Relaxed structures: Pnma LaFeO3(100) on R-3c LaAlO3(10-14)

1 cell of LaFeO3(100) on 1 of LaAlO3(10-14), with [001] along [1-210]; the film is strained by −3.3% and −3.3% in the plane and +3.0% along its normal. The learned potential PET-MAD placed the film on the substrate, for up to three pairs of terminations. DFT then relaxed up to 6 Å on each side of the interface, with the rest of the substrate held and the rest of the film rigid, and the same atoms of each slab alone.

The interface (14 Al, 14 Fe, 28 La and 84 O atoms), relaxed in r2SCAN+rVV10:
140
Lattice="5.3496 0 0 0 7.5583 0 0 0 51.2" pbc="T T F"
O 4.331 3.742 6.716
O 4.316 7.544 6.76
O 2.484 1.871 7.624
La 5.292 1.87 7.717
O 2.603 5.635 7.684
La 5.268 5.641 7.681
Al 2.841 3.738 7.807
Al 2.821 7.549 7.829
O 1.249 7.492 8.906
O 1.307 3.794 8.982
O 3.935 3.668 9.233
O 3.873 0.053 9.3
O 0.126 1.863 10.442
Al 5.344 3.751 10.423
La 2.647 5.626 10.42
O 5.26 5.645 10.403
Al 0.007 7.535 10.422
La 2.646 1.879 10.467
O 1.434 7.44 11.664
O 4.011 3.67 11.777
O 1.331 3.849 11.767
O 4.123 0.06 11.884
La 0 1.868 13.098
O 2.524 1.868 13.098
Al 2.675 3.758 13.098
La 0 5.647 13.098
O 2.825 5.647 13.098
Al 2.675 7.537 13.098
O 4.087 3.655 14.357
O 1.262 7.434 14.357
O 3.937 0.089 14.508
O 1.413 3.868 14.508
O 0.15 1.875 15.767
La 2.675 1.875 15.767
Al 0 3.765 15.767
La 2.675 5.654 15.767
O 5.199 5.654 15.767
Al 0 7.544 15.767
O 3.937 3.662 17.027
O 1.413 7.441 17.027
O 4.087 0.096 17.177
O 1.262 3.875 17.177
La 0 1.882 18.437
O 2.524 1.882 18.437
Al 2.675 3.772 18.437
La 0 5.662 18.437
O 2.825 5.662 18.437
Al 2.675 7.551 18.437
O 4.061 3.661 19.723
O 1.263 7.437 19.692
O 3.941 0.11 19.841
O 1.384 3.892 19.809
Al 5.349 0.005 21.1
O 0.177 1.887 21.091
La 2.674 1.89 21.106
Al 0.009 3.77 21.097
La 2.673 5.664 21.087
O 5.17 5.667 21.103
O 1.41 7.415 22.346
O 4.004 3.631 22.424
O 1.323 3.923 22.435
O 4.089 0.151 22.515
O 2.433 1.891 23.733
La 0.005 5.665 23.727
O 2.914 5.672 23.744
Al 2.667 0.018 23.75
La 5.341 1.896 23.805
Al 2.662 3.767 23.75
O 1.338 4.005 25.048
O 1.275 7.342 24.982
O 3.927 3.581 25.141
O 3.862 0.213 25.206
O 0.342 1.897 26.413
La 2.646 5.679 26.363
Fe 0.01 0.026 26.522
Fe 0.018 3.772 26.526
O 5.022 5.678 26.532
La 2.716 1.908 26.604
O 1.477 4.073 27.799
O 1.504 7.295 27.765
O 4.18 0.294 28.096
O 4.153 3.509 28.071
La 0.042 5.686 29.143
O 2.294 1.903 29.251
Fe 2.665 0.024 29.35
Fe 2.66 3.784 29.355
O 3.041 5.683 29.415
La 5.292 1.907 29.561
O 1.131 4.075 30.586
O 1.13 7.295 30.576
O 3.806 0.261 30.991
O 3.803 3.55 30.992
La 2.619 5.685 31.987
O 0.344 1.906 32.115
Fe 5.339 0.016 32.208
Fe 5.34 3.795 32.208
O 4.986 5.684 32.304
La 2.712 1.906 32.43
O 1.525 4.042 33.426
O 1.523 7.328 33.425
O 4.197 0.262 33.846
O 4.199 3.549 33.849
La 0.037 5.685 34.843
O 2.31 1.905 34.97
Fe 2.665 0.016 35.065
Fe 2.664 3.795 35.063
O 3.019 5.684 35.159
La 5.292 1.906 35.285
O 1.13 4.041 36.282
O 1.13 7.329 36.281
O 3.806 0.261 36.703
O 3.803 3.55 36.703
La 2.619 5.685 37.698
O 0.344 1.906 37.826
Fe 5.339 0.016 37.92
Fe 5.34 3.795 37.92
O 4.986 5.684 38.016
La 2.712 1.906 38.141
O 1.525 4.042 39.137
O 1.523 7.328 39.136
O 4.159 0.283 39.413
O 4.209 3.538 39.53
La 0.044 5.728 40.612
O 2.409 1.891 40.725
Fe 2.696 3.797 40.722
Fe 2.697 7.533 40.718
O 2.999 5.653 40.799
La 5.332 1.891 40.877
O 1.147 3.951 41.852
O 4.104 0.162 41.985
O 1.37 7.385 42.193
O 3.91 3.583 42.434
Fe 0.206 3.773 43.515
La 2.667 5.62 43.481
La 2.624 1.813 43.555
Fe 5.075 7.514 43.574
O 0.159 1.802 43.669
O 5.232 5.649 43.693
O 1.784 3.788 44.544
O 3.468 7.542 44.613

The strained slab of Pnma LaFeO3(100) alone (14 Fe, 14 La and 42 O atoms), relaxed in r2SCAN+rVV10:
70
Lattice="5.3496 0 0 0 7.5583 0 0 0 33.6" pbc="T T F"
O 1.92 0.043 7.23
O 3.53 3.804 7.299
O 0.137 1.951 8.095
Fe 0.265 0.073 8.206
O 5.216 5.769 8.175
Fe 5.169 3.805 8.27
La 2.738 5.767 8.285
La 2.682 1.966 8.367
O 1.481 4.012 9.422
O 3.999 0.221 9.636
O 1.259 7.451 9.812
O 4.236 3.609 9.96
La 0.04 5.689 10.928
Fe 2.676 0.053 11.12
O 2.351 1.931 11.057
Fe 2.664 3.792 11.113
O 2.992 5.697 11.109
La 5.319 1.862 11.251
O 1.143 4.071 12.309
O 1.19 7.279 12.407
O 3.836 0.259 12.727
O 3.833 3.548 12.727
La 2.648 5.683 13.723
Fe 0.019 0.014 13.944
O 0.374 1.904 13.85
Fe 0.02 3.793 13.944
O 5.015 5.682 14.04
La 2.741 1.904 14.165
O 1.554 4.04 15.161
O 1.552 7.326 15.161
O 4.227 0.26 15.582
O 4.229 3.547 15.584
La 0.066 5.683 16.578
O 2.34 1.903 16.706
Fe 2.694 0.014 16.8
Fe 2.693 3.793 16.799
O 3.048 5.683 16.895
La 5.322 1.904 17.02
O 1.159 4.039 18.017
O 1.16 7.327 18.016
O 3.836 0.259 18.438
O 3.833 3.548 18.439
La 2.648 5.683 19.434
O 0.374 1.904 19.562
Fe 0.019 0.014 19.655
Fe 0.02 3.793 19.655
O 5.015 5.682 19.751
La 2.741 1.904 19.877
O 1.554 4.04 20.873
O 1.552 7.326 20.872
O 4.188 0.282 21.148
O 4.238 3.536 21.265
La 0.073 5.726 22.347
O 2.438 1.889 22.461
Fe 2.725 3.795 22.457
O 3.028 5.651 22.534
Fe 2.727 7.532 22.454
La 0.012 1.889 22.612
O 1.177 3.949 23.587
O 4.134 0.16 23.721
O 1.399 7.384 23.929
O 3.939 3.581 24.169
La 2.697 5.618 25.217
La 2.653 1.811 25.29
Fe 0.235 3.771 25.25
Fe 5.105 7.512 25.31
O 0.188 1.8 25.405
O 5.261 5.647 25.429
O 1.813 3.786 26.279
O 3.497 7.541 26.348

The interface (14 Al, 14 Fe, 28 La and 84 O atoms), relaxed in r2SCAN+rVV10:
140
Lattice="5.3496 0 0 0 7.5583 0 0 0 51.2" pbc="T T F"
O 3.652 3.746 6.723
O 1.693 7.523 6.721
O 0.055 1.879 7.684
La 2.665 1.887 7.687
La 2.684 5.663 7.687
O 5.296 5.656 7.686
Al 5.129 3.759 7.808
Al 0.22 7.539 7.807
O 3.93 0.034 8.865
O 1.417 3.813 8.87
O 4.14 3.696 9.297
O 1.208 7.476 9.296
La 0.002 1.863 10.436
O 2.571 1.865 10.414
Al 2.689 3.753 10.42
O 2.78 5.645 10.412
La 5.347 5.641 10.437
Al 2.66 7.532 10.419
O 4.055 0.058 11.709
O 1.296 3.838 11.711
O 3.959 3.661 11.819
O 1.392 7.439 11.821
O 0.15 1.861 13.094
La 2.675 1.861 13.094
Al 0 3.75 13.094
La 2.675 5.64 13.094
O 5.199 5.64 13.094
Al 0 7.53 13.094
O 3.937 3.647 14.354
O 1.413 7.427 14.354
O 4.087 0.081 14.504
O 1.262 3.861 14.504
La 0 1.868 15.764
O 2.524 1.868 15.764
Al 2.675 3.758 15.764
La 0 5.647 15.764
O 2.825 5.647 15.764
Al 2.675 7.537 15.764
O 4.087 3.655 17.024
O 1.262 7.434 17.024
O 3.937 0.089 17.174
O 1.413 3.868 17.174
O 0.15 1.875 18.434
La 2.675 1.875 18.434
Al 0 3.765 18.434
La 2.675 5.654 18.434
O 5.199 5.654 18.434
Al 0 7.544 18.434
O 3.963 3.655 19.719
O 1.409 7.432 19.691
O 4.082 0.101 19.836
O 1.289 3.883 19.807
La 0 1.882 21.096
O 2.5 1.879 21.088
Al 2.666 3.764 21.091
La 0.001 5.657 21.079
O 2.851 5.659 21.098
Al 2.675 7.555 21.094
O 1.266 7.41 22.342
O 4.022 3.627 22.415
O 1.354 3.913 22.432
O 3.935 0.141 22.506
Al 0.005 0.01 23.741
O 0.236 1.884 23.727
Al 0.011 3.76 23.741
La 2.668 5.657 23.72
O 5.112 5.665 23.737
La 2.68 1.889 23.789
O 1.329 3.993 25.043
O 1.395 7.339 24.976
O 4.09 3.576 25.125
O 4.158 0.203 25.192
O 2.336 1.89 26.407
La 0.027 5.671 26.357
Fe 2.664 0.019 26.506
Fe 2.657 3.765 26.509
O 2.998 5.671 26.515
La 5.31 1.9 26.58
O 1.203 4.064 27.79
O 1.175 7.289 27.755
O 3.877 3.504 28.048
O 3.848 0.285 28.075
La 2.631 5.679 29.128
O 0.377 1.896 29.232
Fe 0.007 0.018 29.331
Fe 0.013 3.776 29.335
O 4.982 5.675 29.391
La 2.729 1.901 29.531
O 1.54 4.068 30.569
O 1.54 7.288 30.559
O 4.213 0.253 30.97
O 4.216 3.543 30.97
La 0.052 5.678 31.965
O 2.326 1.898 32.093
Fe 2.68 0.009 32.187
Fe 2.68 3.787 32.187
O 3.034 5.677 32.282
La 5.308 1.898 32.408
O 1.145 4.034 33.404
O 1.147 7.32 33.403
O 3.822 0.255 33.825
O 3.82 3.542 33.827
La 2.634 5.678 34.821
O 0.36 1.898 34.949
Fe 0.005 0.009 35.043
Fe 0.006 3.788 35.042
O 5.001 5.677 35.138
La 2.727 1.898 35.263
O 1.54 4.034 36.26
O 1.54 7.321 36.259
O 4.213 0.253 36.681
O 4.216 3.543 36.681
La 0.052 5.678 37.677
O 2.326 1.898 37.804
Fe 2.68 0.009 37.898
Fe 2.68 3.787 37.898
O 3.034 5.677 37.994
La 5.308 1.898 38.119
O 1.145 4.034 39.115
O 1.147 7.32 39.115
O 3.861 0.276 39.391
O 3.811 3.531 39.508
La 2.627 5.721 40.59
O 0.261 1.883 40.704
Fe 5.324 3.79 40.7
Fe 5.322 7.526 40.697
O 5.02 5.646 40.777
La 2.688 1.884 40.855
O 1.522 3.944 41.83
O 3.915 0.154 41.964
O 1.3 7.378 42.171
O 4.11 3.576 42.412
La 0.046 1.806 43.533
Fe 2.464 3.766 43.493
La 0.003 5.613 43.46
O 2.511 1.795 43.647
Fe 2.944 7.507 43.553
O 2.788 5.642 43.672
O 0.886 3.781 44.522
O 4.552 7.535 44.591

The interface (14 Al, 14 Fe, 28 La and 84 O atoms), relaxed in r2SCAN+rVV10:
140
Lattice="5.3496 0 0 0 7.5583 0 0 0 51.2" pbc="T T F"
O 4.331 3.742 6.744
O 4.316 7.544 6.788
O 2.484 1.871 7.652
La 5.292 1.87 7.745
O 2.603 5.635 7.711
La 5.268 5.641 7.709
Al 2.841 3.738 7.834
Al 2.821 7.549 7.856
O 1.249 7.492 8.933
O 1.307 3.794 9.01
O 3.873 0.053 9.327
O 3.935 3.668 9.26
La 2.647 5.626 10.448
O 5.26 5.645 10.431
Al 0.007 7.535 10.449
O 0.126 1.863 10.47
La 2.646 1.879 10.495
Al 5.344 3.751 10.45
O 1.434 7.44 11.691
O 4.011 3.67 11.805
O 1.331 3.849 11.794
O 4.123 0.06 11.912
La 0 1.868 13.125
O 2.524 1.868 13.125
Al 2.675 3.758 13.125
La 0 5.647 13.125
O 2.825 5.647 13.125
Al 2.675 7.537 13.125
O 4.087 3.655 14.385
O 1.262 7.434 14.385
O 3.937 0.089 14.535
O 1.413 3.868 14.535
O 0.15 1.875 15.795
La 2.675 1.875 15.795
Al 0 3.765 15.795
La 2.675 5.654 15.795
O 5.199 5.654 15.795
Al 0 7.544 15.795
O 3.937 3.662 17.055
O 1.413 7.441 17.055
O 4.087 0.096 17.205
O 1.262 3.875 17.205
La 0 1.882 18.465
O 2.524 1.882 18.465
Al 2.675 3.772 18.465
La 0 5.662 18.465
O 2.825 5.662 18.465
Al 2.675 7.551 18.465
O 4.085 3.657 19.72
O 1.289 7.441 19.75
O 3.965 0.114 19.837
O 1.408 3.888 19.868
O 0.179 1.887 21.132
La 2.676 1.885 21.115
Al 0 3.784 21.127
La 2.675 5.669 21.133
O 5.172 5.666 21.116
Al 5.34 7.549 21.125
O 3.94 3.638 22.375
O 4.025 0.142 22.462
O 1.261 3.932 22.541
O 1.344 7.408 22.452
O 2.434 1.893 23.768
La 5.343 1.885 23.755
Al 2.681 3.797 23.778
La 0.006 5.675 23.832
O 2.915 5.67 23.764
Al 2.686 7.546 23.778
O 4.071 3.559 25.011
O 4.01 0.229 25.075
O 1.483 3.99 25.232
O 1.421 7.361 25.168
La 2.701 1.899 26.392
O 5.005 5.676 26.437
Fe 5.337 3.805 26.55
O 0.325 1.898 26.563
La 2.63 5.685 26.631
Fe 5.329 7.55 26.553
O 3.869 0.291 27.826
O 3.843 3.516 27.794
O 1.167 4.075 28.122
O 1.193 7.284 28.098
La 5.303 1.905 29.171
O 3.052 5.681 29.281
Fe 2.685 0.003 29.382
O 2.304 1.902 29.44
Fe 2.681 3.802 29.378
La 0.054 5.685 29.589
O 4.213 0.295 30.614
O 4.216 3.515 30.604
O 1.542 4.039 31.019
O 1.539 7.328 31.019
La 2.727 1.904 32.014
O 5.001 5.683 32.142
Fe 0.006 0.014 32.236
Fe 0.005 3.794 32.236
O 0.36 1.905 32.331
La 2.634 5.683 32.457
O 3.822 0.261 33.452
O 3.82 3.547 33.453
O 1.146 4.04 33.876
O 1.148 7.327 33.874
La 5.309 1.904 34.87
O 3.035 5.684 34.998
Fe 2.68 0.015 35.092
Fe 2.681 3.794 35.091
O 2.326 1.904 35.187
La 0.053 5.683 35.312
O 4.215 0.26 36.308
O 4.215 3.548 36.309
O 1.542 4.039 36.731
O 1.539 7.328 36.73
La 2.727 1.904 37.726
Fe 0.006 0.014 37.947
Fe 0.005 3.794 37.947
O 5.001 5.683 37.853
O 0.36 1.905 38.043
La 2.634 5.683 38.169
O 3.822 0.261 39.164
O 3.82 3.547 39.165
O 1.156 4.071 39.538
O 1.158 7.295 39.537
La 5.306 1.904 40.542
Fe 2.649 0.027 40.777
O 2.344 1.904 40.803
Fe 2.649 3.782 40.777
O 2.971 5.684 40.794
La 0.074 5.683 41.008
O 4.204 0.235 41.921
O 4.203 3.571 41.922
O 1.456 3.977 42.393
O 1.456 7.39 42.393
La 2.688 1.905 43.449
Fe 5.18 0.076 43.56
Fe 5.179 3.733 43.561
O 5.348 5.683 43.733
O 0.345 1.905 43.84
La 2.682 5.684 43.777
O 3.587 0.077 44.584
O 3.585 3.73 44.586

The strained slab of Pnma LaFeO3(100) alone (14 Fe, 14 La and 42 O atoms), relaxed in r2SCAN+rVV10:
70
Lattice="5.3496 0 0 0 7.5583 0 0 0 32" pbc="T T F"
O 1.782 3.855 6.484
O 1.782 7.509 6.484
O 4.998 5.682 7.164
La 2.68 1.903 7.271
O 5.331 1.903 7.313
Fe 0.146 3.858 7.446
Fe 0.147 7.506 7.446
La 2.668 5.682 7.627
O 3.861 0.196 8.67
O 3.861 3.61 8.67
O 1.108 4.043 9.114
O 1.108 7.32 9.114
La 5.253 1.902 10.026
Fe 2.673 0.007 10.289
O 2.309 1.903 10.283
Fe 2.674 3.798 10.289
O 2.996 5.682 10.275
La 0.017 5.682 10.543
O 4.183 0.314 11.521
O 4.184 3.491 11.521
O 1.512 4.037 11.926
O 1.509 7.326 11.926
La 2.697 1.902 12.921
O 4.971 5.681 13.049
Fe 5.325 0.012 13.143
Fe 5.325 3.792 13.143
O 0.33 1.903 13.239
La 2.604 5.681 13.364
O 3.792 0.259 14.36
O 3.791 3.545 14.36
O 1.116 4.038 14.783
O 1.118 7.325 14.781
La 5.279 1.902 15.777
O 3.005 5.681 15.905
Fe 2.65 0.013 15.999
Fe 2.651 3.792 15.998
O 2.296 1.902 16.094
La 0.023 5.681 16.219
O 4.185 0.258 17.215
O 4.185 3.546 17.216
O 1.512 4.037 17.638
O 1.509 7.326 17.637
La 2.697 1.902 18.633
O 4.971 5.681 18.761
Fe 5.325 0.012 18.854
Fe 5.325 3.792 18.854
O 0.33 1.903 18.95
La 2.604 5.681 19.076
O 3.792 0.259 20.071
O 3.791 3.545 20.072
O 1.126 4.069 20.445
O 1.128 7.293 20.444
La 5.276 1.902 21.449
Fe 2.619 0.025 21.684
O 2.313 1.902 21.71
Fe 2.619 3.78 21.684
O 2.941 5.682 21.701
La 0.044 5.681 21.915
O 4.174 0.233 22.828
O 4.173 3.568 22.829
O 1.426 3.974 23.3
O 1.426 7.388 23.3
La 2.658 1.903 24.356
Fe 5.15 0.074 24.467
Fe 5.149 3.731 24.468
O 5.318 5.681 24.64
O 0.315 1.903 24.747
La 2.652 5.682 24.684
O 3.558 0.075 25.492
O 3.555 3.728 25.493
